Relaxed structures: amorphous Al54Si46 oxynitride with 49% N

A learned potential made each cell by melting and quenching, and DFT then relaxed it at 0 K.

A cell of the glass, with its volume free (Al22N28O29Si19), relaxed in r2SCAN+rVV10:
98
Lattice="10.5274 0 0 0 10.5274 0 0 0 10.5274" pbc="T T T"
N 0.707 7.108 0.087
N 1.051 2.03 0.313
Al 1.493 8.825 0.344
O 3.52 3.15 0.416
N 6.621 4.289 0.373
Al 6.577 10.242 0.406
Si 7.548 2.885 0.451
N 1.36 4.731 0.669
O 3.27 8.704 0.737
N 6.34 1.589 0.818
N 5.545 6.726 0.977
Si 2.059 3.262 1.066
Si 10.211 1.741 1.208
O 8.131 6.129 1.423
N 8.887 2.768 1.514
Si 6.639 5.527 1.515
Si 1.289 6.156 1.597
Al 4.104 7.529 1.766
O 1.103 9.331 1.952
O 2.731 6.562 2.191
N 6.27 9.784 2.204
N 9.8 0.606 2.396
Al 5.672 0.938 2.5
O 9.252 8.372 2.497
O 3.948 1.06 2.623
O 2.067 2.936 2.666
O 0.223 5.994 2.73
Al 9.182 6.634 2.663
Si 10.297 9.529 2.785
Al 8.591 1.808 3.109
N 6.134 4.985 3.102
O 6.868 1.909 3.472
Si 3.015 1.952 3.627
N 4.782 7.7 3.619
Si 5.986 9.024 3.664
Al 6.037 3.355 3.981
O 8.525 5.999 4.139
Si 5.475 6.167 4.089
O 7.279 8.319 4.325
N 4.272 2.905 4.379
O 3.958 5.555 4.502
O 10.398 9.668 4.48
O 1.516 7.541 4.557
Al 3.134 7.162 4.681
N 1.971 1.285 4.807
O 9.398 2.012 4.782
O 5.45 10.135 4.774
Al 0.262 0.761 5.093
Si 7.975 7.1 5.13
O 7.335 3.61 5.441
Si 3.727 4.151 5.352
Al 0.257 8.138 5.544
N 6.41 6.26 5.677
O 2.209 4.197 5.838
O 9.177 7.596 6.043
Si 8.639 2.686 6.102
Si 5.269 10.131 6.433
Si 6.502 4.69 6.489
N 3.688 7.244 6.512
Al 2.307 0.85 6.558
N 4.881 4.142 6.634
N 3.565 10.041 6.797
O 0.477 0.455 6.914
O 5.562 1.119 7.034
O 8.063 1.532 6.99
Al 5.51 7.317 7.042
O 9.645 3.581 7.079
N 1.144 8.511 7.082
N 6.296 8.949 7.115
Si 2.809 8.582 7.173
Al 1.863 3.833 7.475
Al 4.507 2.487 7.551
N 2.615 2.183 7.875
N 7.364 4.73 7.89
Si 0.327 9.588 8.133
Al 3.423 6.396 8.277
Al 6.982 1.605 8.364
Si 8.854 4.214 8.467
N 2.042 5.263 8.538
Al 7.55 9.109 8.529
N 9.405 8.88 8.644
N 5.243 6.317 8.74
O 3.191 8.148 8.766
N 5.582 2.778 8.944
Al 6.005 4.581 9.192
N 9.799 5.393 9.184
O 7.435 0.206 9.359
O 8.335 2.834 9.414
N 1.352 10.047 9.432
Al 2.111 1.175 9.541
O 7.577 7.404 9.514
Al 9.391 7.236 9.552
Si 0.89 5.532 9.759
Al 3.938 9.43 9.812
N 5.683 9.01 9.899
O 3.807 0.675 9.965
Si 5.974 7.358 9.998
Al 4.792 2.114 10.447

A cell of the glass, with its volume free (Al22N28O29Si19), relaxed in r2SCAN+rVV10:
98
Lattice="10.3653 0 0 0 10.3653 0 0 0 10.3653" pbc="T T T"
O 7.46 0.217 0.024
Si 1.797 7.468 0.415
N 1.445 5.818 0.493
O 4.871 0.448 0.608
Si 3.74 1.627 0.687
Al 7.444 7.578 0.654
N 2.336 0.835 1.048
O 1.077 3.535 1.028
N 5.263 5.646 0.985
Si 6.334 0.021 1.143
Al 6.812 4.777 1.255
N 9.914 10.292 1.295
Al 8.721 1.371 1.429
N 3.027 7.794 1.443
O 4.309 2.766 1.714
N 6.389 8.76 1.651
Al 2.971 9.614 1.83
Al 1.097 1.908 1.955
Si 1.494 4.885 2.013
N 7.943 6.383 2.011
O 10.346 7.832 2.046
Al 4.009 6.303 2.087
N 6.999 1.063 2.335
Si 0.01 9.398 2.64
N 9.768 2.155 2.837
N 2.99 4.875 2.802
Si 9.461 6.64 2.765
N 7.175 4.056 2.935
N 0.046 5.151 2.997
Si 3.52 3.211 3.136
Si 5.477 8.625 3.115
O 1.548 9.634 3.18
N 4.187 9.65 3.198
O 2.09 2.479 3.296
Al 9.03 3.779 3.296
Al 6.402 2.452 3.506
Al 6.761 5.909 3.513
N 5.133 6.961 3.599
Al 7.57 0.058 3.769
N 9.331 9.786 3.968
N 4.683 2.532 4.228
O 6.55 9.133 4.341
N 9.386 7.054 4.399
Al 2.882 9.543 4.444
Al 9.632 1.331 4.494
N 7.747 1.63 4.763
Al 10.321 5.575 4.951
O 2.868 7.687 4.974
O 9.05 4.28 5.113
O 7.006 5.967 5.217
Si 4.444 6.936 5.241
Si 9.407 8.52 5.242
O 3.123 0.465 5.549
Si 4.211 1.654 5.654
O 4.282 5.4 5.742
O 0.593 8.678 5.793
O 0.197 1.45 5.881
Si 7.686 4.783 6.054
O 1.127 6.05 6.108
Si 1.696 7.554 6.243
Al 6.496 9.092 6.194
Si 7.109 1.982 6.297
N 6.476 3.585 6.276
N 5.735 0.844 6.39
N 5.043 8.01 6.411
N 8.294 8.761 6.457
N 3.766 2.837 6.828
Si 4.829 4.214 6.782
O 8.331 1.854 7.447
O 8.355 5.226 7.422
Al 10.25 1.122 7.506
N 2.427 8.191 7.567
Si 4.105 8.346 7.833
Si 5.456 0.412 8.084
O 6.602 9.574 8.125
O 1.564 1.08 8.213
Al 2.587 2.579 8.236
Al 8.298 9.02 8.257
N 5.031 4.763 8.35
N 4.015 10.027 8.376
Al 2.18 9.775 8.591
O 1.409 3.783 8.736
N 9.495 10.363 8.74
O 6.151 1.729 8.85
Al 8.042 5.115 9.098
O 4.496 7.528 9.144
Al 8.071 1.389 9.2
Al 5.435 3.308 9.325
O 3.794 2.492 9.636
Al 5.293 6.097 9.57
O 7.084 6.546 9.586
O 9.567 4.961 9.851
N 1.176 8.778 9.923
Si 0.707 4.489 9.982
O 8.763 8.324 9.959
O 6.984 3.935 10.058
Si 10.002 9.49 10.146
O 8.991 2.296 10.358

A cell of the glass, with its volume free (Al22N28O29Si19), relaxed in r2SCAN+rVV10:
98
Lattice="10.463 0 0 0 10.463 0 0 0 10.463" pbc="T T T"
N 4.756 3.161 0.039
O 1.097 2.097 0.054
Si 8.412 1.604 0.244
O 6.746 8.135 0.179
O 9.442 7.827 0.315
O 4.057 7.017 0.549
Al 6.027 9.812 0.487
N 1.565 7.071 0.559
O 7.49 2.894 0.728
Al 0.449 5.459 0.72
Si 0.45 8.434 0.713
Si 6.146 3.86 0.845
Al 5.807 6.724 0.839
N 3.07 0.716 0.939
Al 3.52 2.477 1.326
O 9.21 1.542 1.633
O 2.563 3.796 2.003
Al 2.874 7.211 1.996
N 5.742 9.89 2.23
N 10.445 4.636 2.253
O 0.509 8.671 2.298
Al 3.9 0.103 2.428
O 4.629 1.875 2.547
Al 8.229 2.727 2.588
N 6.398 3.928 2.636
O 3.531 8.68 2.556
N 5.788 6.765 2.661
Si 1.269 3.735 2.96
Al 5.159 8.381 3.136
Si 6.432 5.438 3.442
O 2.792 6.23 3.384
O 1.108 2.23 3.534
N 8.382 8.926 3.527
Al 7.048 10.196 3.504
Si 10.114 8.942 3.639
O 8.071 5.916 3.661
N 7.382 1.519 3.835
Al 5.65 2.388 3.828
Al 9.801 5.172 3.907
N 3.062 0.242 4.036
O 8.997 3.442 4.152
Si 1.556 0.904 4.393
N 10.056 7.232 4.393
Si 8.322 7.442 4.364
O 1.148 4.669 4.48
N 0.247 10.271 4.461
O 5.792 9.196 4.624
O 5.921 5.18 4.944
Si 2.338 5.809 4.869
Si 8.264 2.258 5.163
N 4.895 1.859 5.42
Si 3.672 0.703 5.537
O 3.497 5.031 5.708
O 7.589 7.387 5.772
N 1.853 7.13 5.853
N 2.051 1.214 6.074
O 7.208 3.091 6.079
Si 0.182 7.331 6.063
Si 4.975 5.595 6.2
Si 5.455 8.81 6.182
Al 10.167 10.446 6.207
N 9.076 1.427 6.408
N 4.805 7.273 6.368
O 10.058 5.947 6.694
N 4.021 9.745 6.704
Al 3.131 7.891 6.843
N 9.962 8.719 6.781
Al 5.556 2.738 6.88
O 6.716 9.365 7.054
Al 8.22 8.223 7.231
Si 2.27 1.88 7.636
N 5.453 4.722 7.606
Al 8.158 2.472 7.721
O 1.029 2.847 7.904
N 3.83 2.562 7.996
O 8.249 4.201 8.145
N 6.512 1.786 8.241
Al 9.484 5.475 8.261
Si 3.623 9.791 8.506
Al 6.823 10.46 8.509
N 8.075 6.791 8.559
N 2.359 0.468 8.701
Al 6.918 5.267 8.661
N 3.049 8.175 8.673
O 8.237 9.306 8.84
Al 4.114 4.181 8.866
O 2.998 5.464 9.186
Al 4.94 1.705 9.277
O 9.16 2.011 9.315
Al 0.221 3.081 9.402
N 5.078 10.226 9.38
N 10.437 4.85 9.638
Si 2.901 6.937 9.796
Si 8.164 7.966 9.773
Si 1.798 0.65 10.339
O 7.359 0.402 10.456
N 6.43 5.286 10.456
O 0.76 9.812 10.452

A cell of the glass, with its volume free (Al22N28O29Si19), relaxed in r2SCAN+rVV10:
98
Lattice="10.3344 0 0 0 10.3344 0 0 0 10.3344" pbc="T T T"
N 8.963 1.79 0.134
O 4.805 4.542 0.21
N 1.385 2.182 0.533
Al 7.254 2.021 0.606
O 10.302 4.931 0.554
Si 3.35 4.998 0.647
O 6.752 0.245 0.79
Si 10.169 2.443 1.017
O 3.193 6.524 1.115
N 8.032 6.124 1.291
N 0.492 7.65 1.473
Si 9.74 6.021 1.623
O 6.9 3.228 1.676
O 2.944 4.109 2.059
Al 2.028 2.584 2.192
N 8.207 8.621 2.158
Si 7.228 9.978 2.257
Al 2.322 7.176 2.424
O 5.607 7.508 2.399
Si 7.235 7.155 2.453
Si 9.855 8.634 2.599
N 0.044 2.641 2.741
O 3.244 8.756 2.849
O 0.364 10.109 2.767
N 8.003 0.833 3.222
Si 6.501 3.539 3.186
O 5.451 4.787 3.16
N 10.102 5.739 3.178
N 2.834 1.465 3.345
N 5.875 9.838 3.354
Al 2.16 10.131 3.39
Si 4.853 8.485 3.503
Al 3.785 4.871 3.577
Al 9.731 1.115 3.681
Al 9.651 4.07 3.742
O 2.72 6.213 3.816
N 5.624 2.195 3.917
O 7.444 6.879 4.01
N 7.865 3.921 4.101
Si 6.574 0.834 4.201
O 10.029 8.16 4.16
Si 4.001 1.958 4.507
Al 10.288 6.345 4.922
Al 7.355 5.441 4.966
O 1.898 9.529 5.03
N 3.708 3.658 5.087
N 4.566 8.185 5.21
N 0.353 4.453 5.292
O 10.168 0.628 5.46
Al 0.202 9.054 5.64
O 7.084 0.483 5.736
N 5.706 5.527 5.845
N 4.07 0.939 5.883
Al 1.98 4.025 5.915
Al 3.441 9.56 5.912
Si 5.115 4.006 6.243
N 8.724 5.786 6.17
O 0.823 7.419 6.186
Si 5.223 7.052 6.33
O 6.321 2.985 6.531
Si 9.597 4.347 6.661
O 8.996 8.72 6.678
Si 0.216 1.724 6.803
N 1.703 2.46 6.778
N 9.127 2.675 6.785
Al 7.411 9.49 6.89
Al 7.517 1.846 6.952
O 2.387 5.478 6.962
Al 3.377 1.947 7.301
N 6.529 7.856 7.291
Al 8.402 7.112 7.359
Al 2.027 7.249 7.432
O 2.776 8.924 7.488
N 4.352 3.781 7.796
N 4.255 6.736 7.916
O 10.312 4.668 8.047
O 0.255 0.816 8.243
Si 3.435 5.16 8.219
N 7.516 0.389 8.252
Si 5.474 7.694 8.748
N 3.345 1.005 8.802
O 8.658 6.704 9.027
O 1.059 7.187 9.045
Si 3.312 9.671 8.963
Al 9.109 0.405 9.235
N 4.921 9.208 9.202
Al 5.623 3.73 9.277
O 7.149 4.582 9.272
Al 6.014 0.32 9.418
Al 0.722 5.366 9.372
Al 1.679 1.024 9.541
N 2.459 4.868 9.546
O 6.016 2.08 9.645
O 9.678 9.234 9.909
Si 7.539 5.991 9.971
O 6.222 6.972 9.952
N 2.005 9.52 10.053
Si 0.725 8.44 10.152

A cell of the glass, with its volume free (Al22N28O29Si19), relaxed in r2SCAN+rVV10:
98
Lattice="10.3483 0 0 0 10.3483 0 0 0 10.3483" pbc="T T T"
N 10.026 6.554 0.227
Si 3.44 7.701 0.224
Al 0.207 8.446 0.244
O 6.821 0.403 0.308
O 2.767 4.357 0.271
O 1.234 0.256 0.604
N 4.669 8.721 0.816
N 5.27 5.255 0.895
Al 2.88 2.69 1.142
N 8.182 4.016 1.221
O 9.145 1.397 1.432
Si 3.684 5.193 1.398
N 4.361 1.533 1.515
Al 9.291 5.44 1.507
Al 1.113 6.572 1.532
N 2.911 6.672 1.493
Si 0.415 1.052 1.835
N 1.13 2.596 1.774
N 7.878 6.7 1.81
Al 6.638 5.327 2.088
Al 4.206 9.899 2.099
N 0.278 8.203 2.165
Si 8.394 2.668 2.257
O 3.345 4.055 2.583
O 6.892 2.32 2.657
Si 5.464 1.59 2.832
N 0.47 5.296 2.795
Al 8.855 7.87 2.816
O 2.775 9.43 2.832
N 5.756 10.277 2.946
Si 0.633 3.57 3.064
Si 1.307 9.045 3.31
N 0.482 0.265 3.359
N 9.393 3.068 3.629
O 6.276 4.997 3.723
O 7.869 8.862 4.04
N 4.669 2.128 4.214
Al 3.338 3.343 4.218
O 1.561 2.895 4.334
Si 6.443 9.711 4.299
Al 0.596 6.343 4.437
O 9.373 7.195 4.527
O 1.479 7.858 4.454
Al 0.585 1.367 4.838
O 5.474 8.517 4.849
N 6.905 0.707 5.337
Al 9.127 3.798 5.347
Al 6.185 4.951 5.414
O 3.507 4.436 5.492
Si 8.738 8.369 5.483
Si 5.515 1.783 5.624
O 0.274 4.923 5.556
O 9.324 9.88 5.775
O 1.555 0.477 5.958
O 7.924 4.957 5.987
O 6.064 3.288 6.218
N 9.411 2.157 6.342
Si 4.967 7.908 6.255
Si 8.299 0.728 6.402
N 5.128 6.245 6.362
Si 3.701 5.346 6.811
N 7.986 7.771 6.84
O 3.54 8.548 6.79
N 4.599 1.376 6.953
Si 0.768 5.166 7.198
N 2.189 6.065 7.187
O 5.761 8.99 7.271
Si 1.195 10.098 7.325
Al 8.161 5.991 7.448
O 0.866 8.548 7.467
Al 4.276 10.106 7.656
Al 5.183 2.878 7.8
O 9.84 5.904 7.771
N 7.905 0.16 7.949
Si 7.296 8.905 7.93
Si 10.164 2.388 7.97
N 0.979 3.644 7.967
Al 2.375 7.7 8.056
N 4.149 4.374 8.166
N 0.489 0.9 8.426
O 2.584 10.117 8.395
Al 2.583 3.688 8.962
O 8.931 2.477 9.132
N 7.363 5.46 9.076
O 3.86 7.152 9.095
O 5.006 0.017 9.251
N 6.07 2.989 9.422
Al 5.497 4.953 9.447
Si 1.846 0.825 9.504
N 6.995 8.275 9.48
Al 8.446 0.565 9.726
N 2.927 2.046 9.703
Al 7.76 3.712 9.745
O 1.901 8.212 9.993
Al 5.289 1.531 10.232
Al 8.063 6.93 10.218
Si 5.928 9.348 10.225
O 9.298 9.49 10.199

A cell of the glass, with its volume free (Al22N28O29Si19), relaxed in r2SCAN+rVV10:
98
Lattice="10.2757 0 0 0 10.2757 0 0 0 10.2757" pbc="T T T"
Al 5.533 9.165 0.281
O 2.157 6.609 0.415
O 0.084 1.51 0.647
O 8.015 6.068 0.829
Si 9.4 2.819 1.031
O 6.319 4.118 0.968
Si 3.692 6.699 0.995
O 1.952 9.645 0.956
Al 8.374 8 1.093
O 4.513 10.162 1.288
Al 1.936 4.823 1.382
O 9.275 9.592 1.402
O 6.622 8.513 1.557
Al 1.556 1.694 1.71
N 3.832 5.115 1.682
N 0.608 3.493 1.874
O 8.273 2.319 2.08
Si 5.398 4.68 2.173
O 3.215 2.036 2.307
N 3.74 7.649 2.375
Al 2.561 9.016 2.457
Si 4.297 0.866 2.578
Al 7.976 5.889 2.637
O 6.185 6.138 2.647
N 9.024 7.383 2.719
Al 5.592 7.802 2.895
Al 9.956 9.656 3.009
N 1.297 5.671 3.111
O 0.904 0.741 3.215
O 5.741 1.102 3.231
Al 6.962 2.365 3.222
Si 0.258 4.233 3.389
N 5.791 3.794 3.546
Si 0.156 6.933 3.457
N 1.119 8.43 3.544
O 3.35 10.172 3.634
N 8.817 4.662 3.657
Al 3.232 6.423 3.904
O 4.79 7.463 4.468
O 8.937 9.768 4.489
Al 1.96 0.518 4.712
N 0.244 3.264 4.746
N 7.832 2.157 4.941
Si 5.194 4.381 5.03
N 3.609 4.904 4.974
O 7.073 7.97 4.988
Si 8.869 3.614 5.065
N 10.136 6.979 5.227
Si 1.237 8.082 5.293
Si 8.757 0.758 5.543
N 2.525 7.078 5.639
O 2.538 1.92 5.677
Si 5.812 7.256 5.723
Al 8.656 8.119 5.676
O 5.117 2.96 5.927
N 6.084 5.56 5.938
Al 6.396 1.7 6.212
N 1.76 9.47 6.152
N 10.228 1.121 6.267
Al 0.973 2.777 6.325
Si 2.808 5.53 6.345
O 7.506 0.243 6.576
Si 3.889 2.026 6.638
O 1.429 4.673 6.59
N 4.854 0.657 6.706
N 8.821 4.213 6.716
Al 10.14 5.637 6.708
N 9.497 8.904 7.097
Al 7.361 5.276 7.227
O 8.259 6.85 7.189
N 5.13 7.998 7.158
Al 3.122 8.056 7.216
Si 0.443 10.035 7.245
O 6.979 2.267 7.815
Si 4.959 9.662 7.848
O 3.339 2.872 7.864
N 3.297 6.143 7.938
O 0.596 2.786 8.107
Si 9.348 7.672 8.248
Si 7.348 0.704 8.339
N 0.307 6.521 8.273
Al 9.04 2.766 8.407
Al 5.083 6.487 8.535
N 3.486 9.329 8.672
N 6.537 5.384 8.834
N 0.887 9.962 8.869
N 8.766 1.011 9.016
N 6.189 9.93 9.003
Al 2.074 2.815 9.055
Al 1.794 5.901 9.067
O 8.818 8.281 9.659
Si 2.339 10.135 9.678
O 1.925 4.321 9.907
N 8.726 3.721 9.99
O 2.521 1.48 10.093
Al 9.757 10.263 10.075
Si 7.396 4.814 10.181
O 4.784 7.337 10.177
